Relaxed structures from a DFT study of an interstitial N2 molecule in amorphous Ga-Zn oxide (Ga:Zn = 1:1)

They can include metastable forms and reference structures, such as a clean host or a free molecule. Learned potentials proposed many of the starting structures, and made any amorphous part.

A periodic cell (Ga36N2O90Zn36), relaxed in r2SCAN:
164
Lattice="12.6973 0 0 0 12.6973 0 0 0 12.6973" pbc="T T T"
O 8.061 1.037 0.104
Zn 7.085 7.277 0.136
O 5.452 1.055 0.207
O 0.456 7.227 0.264
Zn 6.742 2.518 0.474
Zn 3.662 1.039 0.78
O 7.234 11.308 0.947
Ga 0.54 5.494 0.99
O 2.961 11.922 0.954
Zn 12.05 8.787 1.239
O 7.94 8.527 1.38
O 10.315 12.413 1.4
O 5.914 6.256 1.535
Ga 8.452 12.632 1.538
Ga 11.272 1.407 1.602
Zn 10.055 4.624 1.578
Zn 1.225 11.74 1.707
O 3.122 8.145 1.796
O 0.392 1.424 1.979
O 11.782 5.398 2.128
O 0.611 9.939 2.13
Ga 6.918 9.858 2.135
Zn 1.726 2.799 2.246
O 7.187 3.419 2.151
O 1.793 4.716 2.163
N 4.467 3.984 2.342
O 10.357 2.841 2.369
O 8.744 5.867 2.352
O 3.214 1.646 2.568
Ga 7.026 5.206 2.592
Zn 4.709 7.407 2.646
O 10.775 8.059 2.554
Ga 8.986 7.691 2.652
Ga 1.845 8.829 2.882
O 7.865 0.71 3.077
O 5.593 9.071 3.141
N 4.297 3.9 3.42
Ga 11.757 6.737 3.374
O 0.867 7.279 3.357
O 7.987 10.634 3.401
O 4.872 11.85 3.542
Ga 7.444 2.397 3.65
Ga 1.998 5.806 3.642
Ga 3.541 0.378 3.837
O 1.789 12.244 3.79
O 11.211 0.808 3.888
Zn 0.436 0.967 3.936
Zn 6.711 12.121 3.935
O 3.646 6.44 4.104
Ga 10.419 2.483 4.177
O 6.488 5.266 4.335
Zn 4.447 10.106 4.332
O 8.408 8.007 4.429
O 2.511 9.612 4.43
O 8.775 2.959 4.798
O 6.13 2.233 4.928
Zn 10.662 11.944 4.912
Ga 1.421 10.938 5.049
O 1.437 2.081 5.136
O 1.119 5.154 5.096
O 11.253 6.514 5.088
Ga 8.156 9.873 5.089
Zn 7.222 6.649 5.419
O 12.356 10.927 5.35
O 11.483 3.309 5.495
O 9.922 10.205 5.511
Zn 5.677 4.005 5.582
O 3.861 0.574 5.675
O 7.173 11.514 5.729
Ga 0.626 3.563 5.803
Ga 3.875 6.452 5.94
Zn 9.791 7.52 5.861
O 9.733 0.455 6.177
Zn 5.625 0.805 6.219
Zn 0.371 6.698 6.181
O 5.504 7.281 6.261
Zn 10.518 4.896 6.438
O 4.538 9.999 6.371
O 8.795 5.945 6.462
Ga 11.441 9.746 6.545
Zn 2.277 1.118 6.611
Zn 8.016 2.738 6.63
O 2.345 7.109 6.674
O 4.193 4.761 6.772
O 7.594 9 6.776
Zn 10.931 1.744 6.903
O 1.827 11.649 6.853
Ga 8.275 12.38 6.916
O 12.638 8.437 7.063
Ga 5.781 8.877 7.134
O 7.107 1.079 7.441
O 6.745 4.045 7.369
O 9.762 3.207 7.493
O 12.564 1.021 7.581
O 0.964 3.685 7.606
O 11.798 5.906 7.639
O 10.133 8.401 7.635
Ga 3.364 10.757 7.559
O 11.387 10.986 7.917
Ga 0.215 11.961 7.911
Zn 8.054 5.529 8.137
Ga 8.713 9.43 8.233
Ga 5.365 4.933 8.277
O 8.495 11.257 8.308
Zn 2.791 3.638 8.355
Ga 2.366 7.73 8.371
O 2.615 1.609 8.471
Ga 11.664 7.617 8.566
O 2.52 9.532 8.628
O 4.409 11.831 8.627
O 6.442 6.283 8.891
Zn 0.455 2.248 8.953
O 5.868 9.108 8.996
Zn 0.049 5.023 9.062
O 3.858 6.939 9.182
Ga 9.684 3.259 9.314
Zn 6.988 1.164 9.436
Ga 3.692 0.563 9.548
O 1.138 6.899 9.505
O 4.29 4.155 9.565
O 8.862 4.832 9.726
O 0.473 11.654 9.745
Zn 11.153 10.582 9.813
O 8.774 1.796 9.902
O 11.473 3.413 9.879
Ga 5.488 7.5 9.89
O 12.209 8.964 9.934
Zn 5.573 10.807 9.88
O 5.171 1.567 10.003
O 1.642 4.265 10.019
O 9.147 9.503 10.057
Zn 1.286 9.838 10.109
O 11.198 6.543 10.213
Zn 8.623 11.402 10.263
Zn 2.786 5.834 10.397
O 6.936 12.162 10.546
O 0.704 1.789 10.839
Ga 4.763 3.028 11.041
Ga 9.714 5.787 11.032
O 10.315 11.962 11.045
O 2.791 12.441 10.97
Zn 12.678 7.436 11.124
Ga 0.953 0.026 11.188
Zn 9.498 1.126 11.535
Ga 1.707 3.217 11.507
O 5.576 7.308 11.669
O 2.324 9.489 11.704
Ga 11.532 3.362 11.753
Zn 9.576 8.702 11.763
O 5.084 10.851 11.783
O 8.745 7.047 11.879
O 3.27 2.608 12.116
O 5.897 3.95 12.1
Ga 3.31 10.971 12.153
O 10.249 4.562 12.315
O 3.02 5.964 12.277
Ga 6.267 12.247 12.318
O 11.051 1.778 12.477
O 0.396 4.015 12.553
Zn 4.901 5.593 12.584
Zn 2.578 7.813 12.685
O 10.891 9.667 12.682
Ga 11.094 11.477 12.667
O 0.165 11.976 12.662

A periodic cell (Ga36N2O90Zn36), relaxed in HSE06:
164
Lattice="12.6973 0 0 0 12.6973 0 0 0 12.6973" pbc="T T T"
Zn 2.576 7.817 0.004
O 8.058 1.032 0.101
Zn 7.106 7.277 0.131
O 5.457 1.046 0.207
O 0.452 7.217 0.262
Zn 6.739 2.517 0.471
Zn 3.674 1.034 0.792
O 2.963 11.919 0.945
Ga 0.532 5.494 0.996
O 7.232 11.308 0.952
Zn 12.036 8.786 1.245
O 7.94 8.526 1.39
O 10.309 12.429 1.393
O 5.922 6.259 1.531
Ga 8.447 12.636 1.533
Ga 11.268 1.421 1.603
Zn 10.056 4.63 1.582
Zn 1.239 11.701 1.697
O 3.108 8.141 1.812
O 0.375 1.463 1.992
O 11.781 5.405 2.133
O 0.61 9.921 2.139
Ga 6.922 9.855 2.134
O 7.179 3.42 2.154
O 1.783 4.727 2.169
Zn 1.728 2.809 2.254
N 4.452 3.997 2.288
O 10.354 2.845 2.378
O 8.739 5.871 2.351
O 3.213 1.651 2.574
Ga 7.027 5.206 2.588
Zn 4.707 7.409 2.641
O 10.771 8.049 2.561
Ga 8.984 7.69 2.658
Ga 1.838 8.818 2.902
O 7.851 0.711 3.064
O 5.582 9.084 3.122
N 4.311 3.901 3.362
Ga 11.756 6.735 3.382
O 0.862 7.274 3.38
O 7.986 10.626 3.402
Ga 7.443 2.395 3.646
O 4.866 11.866 3.565
Ga 1.994 5.804 3.652
Ga 3.535 0.389 3.847
O 1.79 12.247 3.794
O 11.206 0.808 3.893
Zn 0.432 0.966 3.927
Zn 6.716 12.113 3.928
O 3.642 6.431 4.106
Ga 10.418 2.478 4.178
O 6.491 5.274 4.327
Zn 4.443 10.113 4.327
O 8.407 8.011 4.43
O 2.505 9.623 4.432
O 8.773 2.939 4.797
O 6.132 2.241 4.924
Zn 10.667 11.941 4.919
O 1.415 2.077 5.147
O 1.113 5.143 5.098
O 11.247 6.512 5.089
Ga 8.169 9.876 5.089
Ga 1.421 10.946 5.052
O 12.361 10.921 5.348
Zn 7.223 6.652 5.418
O 11.475 3.305 5.5
O 9.934 10.188 5.512
Zn 5.685 4.015 5.573
O 3.855 0.601 5.676
O 7.191 11.511 5.72
Ga 0.615 3.56 5.811
Ga 3.882 6.458 5.937
Zn 9.786 7.516 5.865
O 9.734 0.448 6.181
Zn 5.618 0.834 6.218
Zn 0.369 6.694 6.181
O 5.503 7.297 6.252
Zn 10.514 4.899 6.441
O 4.54 10.006 6.377
O 8.791 5.946 6.47
Ga 11.454 9.747 6.546
Zn 2.269 1.118 6.614
Zn 8.021 2.735 6.632
O 2.353 7.103 6.674
O 4.207 4.771 6.758
O 7.598 9.012 6.78
Zn 10.926 1.739 6.903
O 1.825 11.645 6.858
Ga 8.271 12.383 6.91
O 12.636 8.431 7.063
Ga 5.787 8.885 7.131
O 7.106 1.074 7.442
O 6.743 4.036 7.368
O 9.761 3.202 7.505
O 12.552 1.014 7.602
O 0.958 3.677 7.611
O 11.8 5.91 7.639
O 10.141 8.402 7.635
Ga 3.361 10.748 7.563
O 11.405 10.979 7.918
Ga 0.222 11.963 7.923
Zn 8.043 5.516 8.143
Ga 8.734 9.444 8.218
Ga 5.36 4.921 8.266
O 8.511 11.265 8.298
Zn 2.78 3.619 8.374
Ga 2.369 7.72 8.368
O 2.615 1.599 8.475
Ga 11.667 7.618 8.563
O 2.509 9.521 8.617
O 4.391 11.819 8.641
O 6.427 6.275 8.873
Zn 0.441 2.248 8.963
O 5.857 9.102 8.991
Zn 0.049 5.024 9.059
O 3.855 6.939 9.186
Ga 9.682 3.26 9.321
Zn 6.987 1.161 9.44
O 1.143 6.893 9.503
Ga 3.688 0.557 9.552
O 4.293 4.143 9.552
O 8.871 4.835 9.73
Zn 11.164 10.58 9.812
O 0.474 11.65 9.754
O 8.771 1.806 9.915
O 11.469 3.412 9.889
Ga 5.489 7.492 9.877
O 12.213 8.955 9.937
Zn 5.573 10.8 9.882
O 5.163 1.562 10.002
O 1.645 4.258 10.022
O 9.152 9.513 10.042
Zn 1.291 9.832 10.107
O 11.2 6.539 10.207
Zn 8.63 11.41 10.248
Zn 2.781 5.834 10.397
O 6.94 12.154 10.548
O 0.703 1.783 10.847
Ga 4.756 3.023 11.035
Ga 9.721 5.789 11.033
O 2.783 12.437 10.969
Zn 12.68 7.42 11.117
O 10.315 11.96 11.052
Ga 0.951 0.023 11.194
Zn 9.501 1.127 11.541
Ga 1.702 3.211 11.507
O 5.612 7.301 11.649
Zn 9.588 8.716 11.739
O 2.329 9.493 11.706
Ga 11.533 3.372 11.758
O 5.084 10.854 11.782
O 8.774 7.055 11.883
O 3.266 2.606 12.107
O 5.893 3.94 12.085
Ga 3.315 10.973 12.146
O 10.255 4.571 12.316
O 3.042 5.981 12.266
Ga 6.271 12.243 12.317
O 11.047 1.795 12.482
O 0.4 4.026 12.545
Zn 4.922 5.603 12.569
O 10.891 9.678 12.687
Ga 11.092 11.485 12.674
O 0.16 11.986 12.67
